Relaxed surfaces of LiPd2Na2 (I4/mmm)

Miller indices refer to the conventional cell with roughly a = 3.1 Å, c = 20.2 Å. A slab's termination, or an adsorbate's site, needn't be the most stable one. Unless it was free, the lattice is the bulk crystal's, which may come from another functional.

A (001) slab (2 Li, 4 Na and 4 Pd atoms), relaxed in r2SCAN:
10
Lattice="3.0526 0 0 0 3.0526 0 0 0 31.6626" pbc="T T F"
Na 0 0 7.483
Pd 1.526 1.526 9.373
Li 0 0 10.803
Pd 1.526 1.526 12.227
Na 0 0 14.171
Na 1.526 1.526 17.492
Pd 0 0 19.435
Li 1.526 1.526 20.86
Pd 0 0 22.29
Na 1.526 1.526 24.18
